Relaxed crystal structures

Rb2Au17 (R-3m), relaxed in r2SCAN:
{"group": "R-3m", "cell": {"a": 9.822, "c": 13.844}, "sites": [["Rb", "6c", 0, 0, 0.3462], ["Au", "6c", 0, 0, 0.0996], ["Au", "9d", 0.5, 0, 0.5], ["Au", "18f", 0.3081, 0, 0], ["Au", "18h", 0.1649, 0.8351, 0.1764]]}

Ba2Au17 (R-3m), relaxed in r2SCAN:
{"group": "R-3m", "cell": {"a": 9.766, "c": 14.087}, "sites": [["Ba", "6c", 0, 0, 0.34], ["Au", "6c", 0, 0, 0.0999], ["Au", "9d", 0.5, 0, 0.5], ["Au", "18f", 0.3032, 0, 0], ["Au", "18h", 0.1659, 0.8341, 0.4886]]}

AgAu7 (Fm-3m), relaxed in r2SCAN:
{"group": "Fm-3m", "cell": {"a": 8.252}, "sites": [["Ag", "4a", 0, 0, 0], ["Au", "4b", 0.5, 0.5, 0.5], ["Au", "24d", 0, 0.25, 0.25]]}

PtAu2 (P-3m1), relaxed in r2SCAN:
{"group": "P-3m1", "cell": {"a": 2.854, "c": 7.088}, "sites": [["Pt", "1a", 0, 0, 0], ["Au", "2d", "1/3", "2/3", 0.3303]]}

PtAu2 (I4/mmm), relaxed in r2SCAN:
{"group": "I4/mmm", "cell": {"a": 2.865, "c": 12.215}, "sites": [["Pt", "2a", 0, 0, 0], ["Au", "4e", 0, 0, 0.3361]]}

Pm3Au5 (P-62m), relaxed in r2SCAN:
{"group": "P-62m", "cell": {"a": 7.453, "c": 3.888}, "sites": [["Pm", "3f", 0.3723, 0, 0], ["Au", "2d", "1/3", "2/3", 0.5], ["Au", "3g", 0.7641, 0, 0.5]]}

Pm3Au5 (Cmcm), relaxed in r2SCAN:
{"group": "Cmcm", "cell": {"a": 10.064, "b": 7.575, "c": 9.809}, "sites": [["Pm", "4c", 0, 0.6377, 0.25], ["Pm", "8e", 0.2004, 0, 0], ["Au", "4c", 0, 0.0245, 0.25], ["Au", "8f", 0, 0.317, 0.4491], ["Au", "8g", 0.2136, 0.2767, 0.25]]}

La2Pd5Au12 (R-3m), relaxed in r2SCAN:
{"group": "R-3m", "cell": {"a": 9.495, "c": 13.882}, "sites": [["La", "6c", 0, 0, 0.3155], ["Pd", "6c", 0, 0, 0.1027], ["Pd", "9d", 0.5, 0, 0.5], ["Au", "18f", 0.3001, 0, 0], ["Au", "18h", 0.1652, 0.8348, 0.4847]]}
